Relaxed surfaces of Pb2I2Te (R-3m)

Miller indices refer to the conventional cell with roughly a = 4.6 Å, c = 32.4 Å. A slab's termination, or an adsorbate's site, needn't be the most stable one. Unless it was free, the lattice is the bulk crystal's, which may come from another functional.

A (0001) slab (2 I, 2 Pb and 1 Te atoms), relaxed in r2SCAN+rVV10:
5
Lattice="4.5733 0 0 -2.2867 3.9606 0 0 0 21.9483" pbc="T T F"
I 0 0 7.21
Pb 2.287 1.32 9.084
Te 0 2.64 10.974
Pb 0 0 12.865
I 2.287 1.32 14.738

A (0 1 -1 11) slab (12 I, 12 Pb and 6 Te atoms), relaxed in r2SCAN+rVV10:
30
Lattice="4.5733 0 0 2.2867 18.0909 0 0 0 29.1233" pbc="T T F"
I 4.573 4.139 7.214
Pb 2.287 6.419 8.081
Te 4.573 8.532 8.615
I 2.287 0.922 9.558
Pb 2.287 10.797 9.551
I 4.573 12.845 10.072
Pb 4.573 3.099 10.188
Te 2.287 5.33 10.954
Pb 4.573 7.546 11.567
I 2.287 15.906 11.953
I 2.287 9.751 12.43
Pb 2.287 0.016 12.7
Te 4.573 2.204 13.36
Pb 2.287 4.403 14.166
I 4.573 12.744 14.352
I 4.573 6.557 14.771
Pb 2.287 14.897 14.958
Te 4.573 17.096 15.764
Pb 4.573 1.193 16.424
I 2.287 9.549 16.693
I 2.287 3.394 17.17
Pb 4.573 11.754 17.557
Te 2.287 13.971 18.17
Pb 4.573 16.201 18.935
I 4.573 6.455 19.051
I 4.573 0.288 19.565
Pb 2.287 8.503 19.572
Te 4.573 10.768 20.508
Pb 2.287 12.882 21.043
I 4.573 15.161 21.91
